Relaxed structures: amorphous Si46Ge22Al16Zr16 oxide

A learned potential made each cell by melting and quenching, and DFT then relaxed it at 0 K.

A cell of the glass, with its volume free (Al6Ge8O67Si16Zr5), relaxed in r2SCAN+rVV10:
102
Lattice="11.3601 0 0 0 11.3601 0 0 0 11.3601" pbc="T T T"
O 1.338 0.869 0.076
Si 0.398 2.212 0.328
O 8.374 7.933 0.546
Si 2.99 3.708 0.783
Ge 10.897 9.416 0.837
O 1.44 3.344 0.947
Si 2.092 11.092 0.943
O 3.459 5.213 1.099
O 5.436 0.547 1.19
O 8.401 5.388 1.285
O 9.682 10.485 1.313
O 10.633 1.798 1.366
Si 6.908 11.226 1.407
O 6.452 3.69 1.459
Al 9.766 6.463 1.465
O 1.112 9.915 1.456
O 10.941 7.852 1.673
O 3.894 2.938 1.944
O 5.881 6.953 1.923
Ge 7.216 8.049 1.968
O 6.695 9.715 2.015
O 2.846 0.343 2.239
Al 9.627 0.659 2.217
O 7.88 0.849 2.171
Si 7.809 4.209 2.173
Ge 4.335 1.281 2.282
Zr 5.159 5.099 2.263
O 9.09 3.425 2.872
O 10.642 5.662 2.9
Zr 1.035 7.287 3.121
O 8.491 7.499 3.059
O 2.846 8.121 3.29
O 7.052 4.816 3.522
Si 10.079 4.368 3.748
O 10.071 0.335 3.851
O 4.833 1.16 3.928
O 1.861 5.609 4.059
O 4.592 4.964 4.15
O 0.056 3.639 4.377
O 0.347 8.024 4.678
Al 8.53 7.9 4.789
Si 3.362 8.459 4.791
O 8.569 9.603 4.799
O 5.02 8.407 4.931
Si 1.016 4.721 5.112
O 9.178 4.86 5.066
Si 9.606 10.816 5.089
Al 3.526 5.655 5.338
O 2.963 9.957 5.253
Zr 3.86 0.334 5.403
Zr 6.833 4.827 5.521
O 7.142 7.074 5.497
O 2.942 7.259 5.795
O 2.412 4.246 5.932
O 10.835 10.213 5.942
O 2.635 1.647 6.129
O 9.634 7.344 6.142
Si 5.699 7.504 6.096
O 8.835 0.437 6.199
O 0.158 5.525 6.195
Al 11.053 8.525 6.241
O 5.115 5.984 6.358
O 6.599 3.192 6.531
Ge 9.793 5.607 6.699
O 5.212 0.307 6.846
Si 2.416 2.958 7.026
O 8.159 5.041 7.261
O 5.822 8.355 7.473
Ge 9.515 0.731 7.739
O 1.017 2.967 7.718
O 9.667 2.479 7.852
O 3.693 3.317 7.916
O 11.302 8.499 7.954
Si 5.083 0.496 8.409
Zr 7.505 3.317 8.372
O 10.527 5.054 8.447
Al 11.012 3.296 8.68
O 10.573 11.105 8.68
O 8.032 0.793 8.812
Si 5.437 8.861 8.929
O 3.603 0.261 8.966
Si 11.334 9.677 9.024
O 5.997 10.531 9.032
O 5.671 1.842 9.093
O 5.965 4.387 9.246
O 3.874 9.026 9.158
O 1.503 10.156 9.198
O 8.617 6.763 9.279
O 8.36 9.523 9.321
Ge 4.624 3.34 9.375
Si 2.982 10.292 9.688
Si 7.571 10.878 9.677
O 8.598 3.98 9.911
Ge 9.561 5.423 9.976
O 6.206 8.119 10.12
Ge 7.979 8.036 10.205
O 11.239 2.798 10.291
O 10.839 9.108 10.473
O 3.521 3.171 10.682
O 7.364 11.08 11.202
O 10.527 5.973 11.262
O 3.165 10.405 11.279

A cell of the glass, with its volume free (Al6Ge7O67Si16Zr6), relaxed in r2SCAN+rVV10:
102
Lattice="11.2258 0 0 0 11.2258 0 0 0 11.2258" pbc="T T T"
O 1.642 1.878 0.071
O 9.257 10.139 0.18
Al 9.17 8.378 0.26
O 5.41 10.349 0.394
Si 2.967 1.46 0.962
O 3.372 6.433 1.003
O 2.897 11.041 1.116
Ge 1.898 5.516 1.213
Si 8.579 3.419 1.255
O 9.331 2.018 1.412
O 9.757 4.542 1.506
O 8.956 7.314 1.665
Zr 9.608 0.119 1.784
O 0.594 6.487 1.865
Ge 10.17 6.09 2.077
O 7.351 3.7 2.246
Zr 6.048 10.173 2.279
O 2.996 2.037 2.47
O 2.326 4.478 2.542
O 7.805 11.034 2.489
O 0.243 0.074 2.607
O 10.077 9.207 2.76
O 6.102 6.003 2.887
O 7.276 8.471 3.023
O 1.879 8.753 2.993
O 4.896 3.694 3.144
O 4.687 8.531 3.072
Si 3.332 3.43 3.205
Si 6.326 4.464 3.233
O 4.952 0.053 3.447
Si 8.887 8.237 3.409
Ge 0.52 9.796 3.429
O 9.742 6.651 3.785
Al 5.958 7.463 3.766
Si 3.222 8.459 3.907
O 0.595 5.237 4.551
O 3.27 7.027 4.636
O 6.984 4.371 4.703
O 2.973 3.458 4.893
O 3.306 9.741 4.894
Si 4.293 11.007 4.907
O 8.824 8.702 4.963
O 0.305 9.808 5.126
Si 10.637 6.11 5.184
O 3.392 1.01 5.437
O 6.136 7.587 5.493
Al 1.512 4.294 5.668
O 5.527 10.754 5.901
O 5.354 2.649 5.998
O 9.693 5.078 5.982
Si 3.76 2.427 6.084
O 11.05 7.338 6.1
Ge 6.125 4.231 6.216
O 0.83 2.853 6.317
Al 3.536 6.498 6.31
O 4.797 5.296 6.43
Zr 10.125 9.18 6.372
O 9.861 11.12 6.741
O 2.138 5.383 6.947
O 7.467 1.012 7.015
Ge 6.919 7.969 6.974
Si 6.426 11.011 7.203
O 8.458 7.175 7.313
O 3.536 7.895 7.286
O 7.347 9.656 7.309
O 7.374 4.375 7.397
O 9.683 2.39 7.496
Si 8.978 0.924 7.592
O 3.365 2.548 7.647
Si 0.043 2.681 7.69
Zr 9.057 5.292 7.797
O 11.14 4.15 8.4
O 5.453 0.145 8.462
O 6.012 7.609 8.453
O 10.407 9.145 8.641
O 0.815 1.694 8.723
Zr 1.349 5.476 8.94
O 10.571 6.389 8.928
Al 3.209 7.869 8.927
O 8.966 0.463 9.133
O 1.414 7.593 9.058
Zr 4.485 1.721 9.154
O 5.909 3.055 9.159
Si 11.066 7.86 9.406
O 3.512 6.184 9.581
O 2.872 0.231 9.654
O 7.373 5.685 9.67
Si 6.759 7.227 9.84
Al 9.993 10.514 9.803
Si 1.353 0.892 10.018
Ge 6.561 4.2 10.254
O 7.967 8.138 10.296
O 3.442 8.859 10.292
O 0.312 10.991 10.409
O 1.419 4.915 10.872
O 7.979 3.496 10.977
Si 4.374 6.131 10.992
O 5.59 7.205 10.965
O 10.773 8.001 10.961
Ge 3.766 10.353 10.981
O 4.228 1.841 11.217
O 5.141 4.694 11.183

A cell of the glass, with its volume free (Al4Ge8O66Si16Zr6), relaxed in r2SCAN+rVV10:
100
Lattice="11.5649 0 0 0 11.5649 0 0 0 11.5649" pbc="T T T"
O 5.338 1.328 0.011
O 6.215 6.514 0.046
O 10.59 1.728 0.168
O 0.288 6.532 0.344
O 6.434 3.95 0.453
Ge 1.685 5.607 0.777
Zr 11.203 10.731 0.865
O 2.18 1.395 1.148
O 7.808 1.571 1.13
Ge 9.405 1.992 1.436
O 3.107 6.386 1.377
Zr 5.96 2.392 1.535
Si 6.655 6.577 1.591
O 1.365 4.126 1.653
O 8.067 5.817 1.815
O 4.156 3.167 2.004
Ge 2.493 2.845 2.087
O 6.704 8.13 2.053
O 10.036 0.399 2.196
O 9.75 3.533 2.187
O 5.508 5.834 2.486
O 0.281 9.879 2.514
Si 3.972 6.286 2.767
Ge 8.538 4.586 2.952
O 5.264 10.333 2.983
O 4.074 7.819 3.321
Ge 5.603 8.659 3.297
O 5.858 1.239 3.513
O 7.267 3.472 3.45
O 1.978 2.718 3.776
O 3.279 5.29 3.796
O 10.36 8.144 3.845
Si 9.983 0.561 3.87
O 11.071 1.732 4.031
O 0.241 5.961 3.951
Si 11.34 9.436 3.997
O 8.53 1.044 4.188
O 9.227 5.582 4.216
Si 5.2 11.45 4.156
Al 7.137 2.016 4.506
Si 10.44 6.643 4.482
O 3.685 0.152 4.612
O 10.445 10.729 4.554
Si 0.841 2.119 4.822
Zr 1.638 4.923 4.836
O 6.413 8.363 4.818
O 0.953 9.184 5.082
O 6.014 10.867 5.445
O 1.366 0.799 5.538
O 0.679 3.4 5.754
Si 6.779 9.495 5.919
Si 2.872 0.396 6.001
O 8.372 9.781 5.979
O 6.64 1.93 6.123
O 10.47 6.879 6.099
O 1.935 5.957 6.426
O 9.76 1.222 6.699
Si 1.274 9.585 6.656
O 2.594 10.542 6.748
O 3.561 1.563 6.831
Zr 9.589 10.791 7.141
O 11.489 10.257 7.23
O 7.979 5.653 7.305
O 6.299 9.049 7.406
O 5.424 4.022 7.455
O 10.279 4.131 7.469
O 1.641 8.291 7.55
Al 6.864 1.443 7.733
Zr 9.891 6.016 7.727
Ge 9.694 2.552 7.793
Si 1.77 6.716 7.825
Al 4.247 2.76 7.859
Ge 6.971 4.452 8.035
O 7.935 2.853 8.222
O 7.72 11.548 8.197
O 0.417 6.18 8.612
O 3.031 3.645 8.697
O 9.203 9.479 8.726
O 5.391 1.654 8.841
O 3.045 6.354 8.763
Zr 6.945 9.837 9.084
O 10.408 1.866 9.217
Si 3.151 4.952 9.597
O 7.02 4.985 9.68
O 9.934 6.871 9.787
O 5.457 10.828 9.899
Si 4.873 0.732 10.171
O 3.253 0.777 10.196
Ge 9.34 8.488 10.216
Al 11.479 5.825 10.328
O 1.145 2.242 10.433
Si 11.145 2.634 10.447
O 10.817 4.195 10.446
O 4.485 4.894 10.487
O 7.635 8.606 10.525
O 1.877 5.059 10.639
Si 6.021 5.057 10.937
Si 1.96 1.028 11.126
O 1.077 11.23 11.228
O 10.251 9.387 11.411

A cell of the glass, with its volume free (Al6Ge8O67Si16Zr5), relaxed in r2SCAN+rVV10:
102
Lattice="11.3904 0 0 0 11.3904 0 0 0 11.3904" pbc="T T T"
Al 2.136 8.697 0.043
Zr 5.62 9.466 0.014
O 9.053 5.622 0.244
O 8.544 0.22 0.288
O 0.293 1.235 0.412
O 8.363 2.996 0.414
O 2.624 3.459 0.363
O 0.361 4.636 0.412
Ge 4.345 3.424 0.649
Ge 5.996 6.084 0.587
O 5.123 11.317 0.761
O 1.353 9.954 0.931
O 4.617 5.101 1.092
O 2.833 7.502 1.066
Ge 10.5 5.57 1.159
Al 8.534 1.559 1.369
Si 1.507 4.008 1.389
O 11.131 7.18 1.455
O 6.404 9.114 1.849
Si 0.082 1.518 2.011
O 7.003 6.522 1.966
Ge 5.503 0.934 2.068
O 4.735 2.51 2.09
O 8.93 8.399 2.202
O 0.926 2.856 2.344
O 9.931 1.627 2.369
O 2.064 5.081 2.458
Ge 2.808 6.631 2.532
Si 7.377 8.014 2.517
Si 1.191 10.219 2.506
O 7.193 1.282 2.606
O 10.1 4.763 2.674
Si 10.44 8.048 2.664
O 0.801 0.356 2.856
O 11.313 9.328 3.034
O 2.597 9.968 3.24
O 4.333 6.712 3.509
O 5.062 0.221 3.614
O 10.38 7.053 3.944
O 1.954 7.383 3.984
Si 10.057 5.466 4.115
O 7.258 8.028 4.158
Al 3.74 10.692 4.262
Zr 6.844 0.977 4.837
O 8.608 5.427 4.842
Ge 3.49 7.619 4.796
O 4.451 9.147 4.907
O 11.232 4.867 5.101
Al 6.211 8.975 5.194
O 6.768 10.555 5.468
O 3.149 0.28 5.584
O 5.459 2.051 5.708
O 0.873 9.93 5.867
O 8.26 1.368 6.148
Zr 8.224 6.906 6.123
O 9.559 8.352 6.145
O 3.164 4.086 6.306
Zr 3.66 2.208 6.446
O 6.324 7.693 6.427
O 3.581 7.165 6.491
Ge 10.801 9.43 6.609
Si 11.332 5.128 6.679
Al 1.871 11.125 6.679
O 1.409 1.441 7.003
O 9.796 5.252 7.177
O 0.717 6.495 7.16
O 10.185 10.887 7.303
Ge 9.151 0.887 7.535
O 0.761 3.982 7.514
Al 5.087 7.438 7.644
O 10.273 2.218 7.662
Zr 2.941 5.527 7.679
Si 0.451 2.404 7.905
O 2.634 10.378 8.043
O 8.058 6.643 8.151
O 11.384 8.736 8.232
O 4.697 5.897 8.341
O 3.8 2.158 8.401
O 4.874 8.952 8.385
Si 9.252 5.692 8.676
Si 0.555 7.15 8.855
O 8.363 0.515 9.039
Si 3.857 10.018 8.998
O 1.977 6.492 9.236
O 10.553 6.439 9.337
O 4.762 11.347 9.398
O 0.792 2.249 9.462
O 8.818 4.355 9.463
Si 11.241 9.629 9.707
O 0.597 11.037 9.713
Si 4.081 1.393 9.808
O 9.719 9.797 10.103
O 0.724 8.357 10.321
O 7.153 9.87 10.291
Si 8.44 10.84 10.297
Si 1.116 1.014 10.459
O 3.475 9.398 10.491
O 2.719 0.953 10.59
O 4.958 2.44 10.709
O 6.708 4.87 10.941
Si 8.237 4.345 10.999
O 5.547 7.487 11.111

A cell of the glass, with its volume free (Al6Ge7O67Si16Zr6), relaxed in r2SCAN+rVV10:
102
Lattice="11.5032 0 0 0 11.5032 0 0 0 11.5032" pbc="T T T"
Si 7.244 5.106 0.037
Zr 3.888 4.111 0.225
O 11.302 9.967 0.419
O 2.595 5.46 0.683
O 6.931 1.842 0.876
O 6.024 4.585 0.922
Si 4.874 9.562 0.908
O 2.093 0.895 0.986
Si 8.073 9.432 0.965
O 6.463 9.486 1.017
O 8.227 5.471 1.303
Si 9.507 6.607 1.272
O 0.904 7.739 1.333
O 8.617 7.932 1.369
O 4.241 8.143 1.368
Si 0.51 9.267 1.663
O 4.259 10.848 1.723
O 4.354 2.904 1.856
Zr 1.429 5.995 2.12
Si 2.747 11.381 2.05
Ge 5.976 2.356 2.205
O 1.845 10.071 2.155
O 8.574 10.348 2.214
O 1.267 3.982 2.558
Al 6.84 5.258 2.642
O 10.325 6.304 2.623
Si 4.327 7.366 2.803
O 5.546 6.345 2.859
O 11.095 9.232 3.004
O 6.954 3.54 3.162
O 2.921 6.681 3.218
O 2.84 0.785 3.417
O 5.77 1.179 3.51
Ge 9.494 9.649 3.531
O 11.398 1.334 3.675
Zr 1.405 2.589 3.844
O 4.641 8.619 3.806
O 7.956 5.535 4.076
Al 9.385 6.614 4.151
O 8.846 8.25 4.309
O 9.664 10.957 4.675
Zr 4.397 0.881 4.785
Al 7.702 3.908 4.808
Si 10.959 0.398 4.941
O 6.086 10.401 5.138
O 0.465 3.702 5.18
Si 4.814 9.336 5.183
O 0.821 11.013 5.205
O 10.42 5.926 5.328
O 3.537 10.408 5.415
O 3.037 2.331 5.469
O 9.295 3.482 5.584
Si 10.691 4.439 5.8
O 6.501 3.351 5.888
O 10.621 1.264 6.228
O 4.921 8.312 6.406
Ge 1.993 10.683 6.409
Ge 6.764 11.179 6.642
O 5.358 0.773 6.683
O 7.909 0.942 6.923
Al 9.31 2.098 6.994
Si 2.842 2.197 7.135
O 1.423 9.285 7.237
O 2.481 0.597 7.294
O 10.891 4.521 7.426
Zr 6.11 2.522 7.671
O 4.153 2.762 7.838
O 1.638 3.021 7.758
O 6.793 9.893 7.845
O 8.286 3.265 7.98
Ge 5.322 8.917 7.999
O 4.026 10.027 8.375
Ge 0.203 3.432 8.549
O 6.508 5.01 8.462
O 1.078 6.768 8.543
O 10.489 2.119 8.558
O 9.03 5.799 8.831
Ge 1.062 8.48 8.759
Si 8.047 4.564 8.86
O 5.308 7.48 8.921
O 10.6 11.128 9.435
O 6.552 1.86 9.492
Si 5.699 6.044 9.497
Zr 10.871 6.198 9.513
O 10.918 8.45 9.483
Si 3.327 10.209 9.847
Si 10.557 1.132 9.919
O 0.146 4.4 9.963
O 2.115 9.144 9.975
O 2.767 0.19 10.059
O 4.55 5.167 10.129
O 0.517 1.603 10.485
O 7.908 3.998 10.503
Al 10.312 9.802 10.512
O 6.862 6.374 10.635
O 9.287 1.53 10.794
Al 7.637 2.021 10.819
O 2.867 2.725 10.767
Si 2.058 1.358 10.94
O 4.501 9.813 10.862
O 8.65 9.751 11.019
O 10.301 6.373 11.425

A cell of the glass, with its volume free (Al6Ge8O67Si16Zr5), relaxed in r2SCAN+rVV10:
102
Lattice="11.41 0 0 0 11.41 0 0 0 11.41" pbc="T T T"
O 9.602 0.939 0.225
Al 11.093 7.359 0.232
O 2.029 1.633 0.723
O 6.037 10.159 0.755
Zr 6.707 3.207 1.188
O 9.656 7.392 1.186
Si 3.671 5.097 1.29
O 9.304 10.134 1.441
O 1.044 7.187 1.52
Al 2.71 7.914 1.484
O 0.048 0.061 1.575
O 4.92 4.107 1.586
Si 9.799 0.219 1.682
O 6.573 1.341 1.775
O 2.135 4.767 1.777
O 8.213 4.232 1.896
Si 1.254 1.116 2.045
O 3.95 6.612 2.047
O 10.81 5.136 2.14
Ge 6.112 11.117 2.229
Si 0.906 5.713 2.302
O 6.746 7.735 2.349
Zr 8.609 8.405 2.445
O 2.881 9.15 2.631
O 0.499 2.323 2.812
Si 9.374 4.828 2.859
O 2.218 0.268 2.983
O 9.414 1.063 2.995
Al 5.341 7.131 3.111
O 4.701 11.04 3.244
O 7.385 10.415 3.257
Si 3.188 10.472 3.443
O 8.672 6.1 3.651
Ge 10.474 2.185 3.848
O 1.157 6.123 3.838
O 9.675 3.703 3.983
O 6.013 5.625 3.992
O 9.635 8.616 4.142
O 3.32 4.844 4.388
O 4.856 8.107 4.471
O 5.385 2.907 4.638
Si 7.496 6.019 4.811
O 7.068 1.012 4.931
Si 7.514 10.888 4.861
Ge 4.893 4.53 5.024
Si 1.93 5.388 5.052
O 2.915 10.401 5.095
O 2.488 1.951 5.336
O 0.159 10.009 5.341
O 11 1.724 5.428
Si 10.05 9.488 5.441
O 9.018 10.768 5.392
O 7.176 7.457 5.474
O 0.925 4.24 5.579
Si 5.864 8.445 5.684
O 6.501 9.932 5.668
Si 5.97 1.851 5.794
O 7.795 4.899 5.868
Al 3.245 0.556 5.986
Ge 1.031 2.571 6.006
O 2.272 6.424 6.207
O 4.862 0.82 6.323
Al 1.567 9.87 6.289
O 5.167 5.038 6.64
O 9.843 8.773 6.894
O 6.583 2.658 7.01
O 5.095 8.306 7.113
Al 6.725 4.369 7.158
O 2.056 11.374 7.236
O 1.576 8.586 7.412
Si 1.681 6.995 7.608
O 1.032 2.355 7.737
O 0.265 6.221 7.881
Si 1.408 0.947 8.435
O 8.749 2.055 8.623
O 7.369 4.763 8.707
O 7.366 8.755 8.704
O 2.685 6.576 8.783
Ge 5.679 8.453 8.758
Zr 9.304 8.648 8.772
O 0.152 0.228 9.112
Ge 8.482 3.641 9.346
Ge 10.799 5.731 9.324
O 9.409 6.789 9.374
O 2.568 1.236 9.533
O 10.161 4.109 9.456
O 5.286 7.02 9.666
O 4.871 9.733 9.672
O 9.29 10.518 9.673
Zr 8.312 0.809 10.023
O 6.428 0.363 10.094
Ge 3.625 6.811 10.195
O 11.016 8.731 10.515
O 7.643 2.963 10.842
O 0.299 6.003 10.762
Zr 11.146 10.662 10.809
Si 5.37 10.789 10.785
Si 2.631 0.585 11.016
O 3.647 5.315 11.105
O 1.722 10.672 11.092
O 3.07 8.076 11.234
O 4.163 0.282 11.389
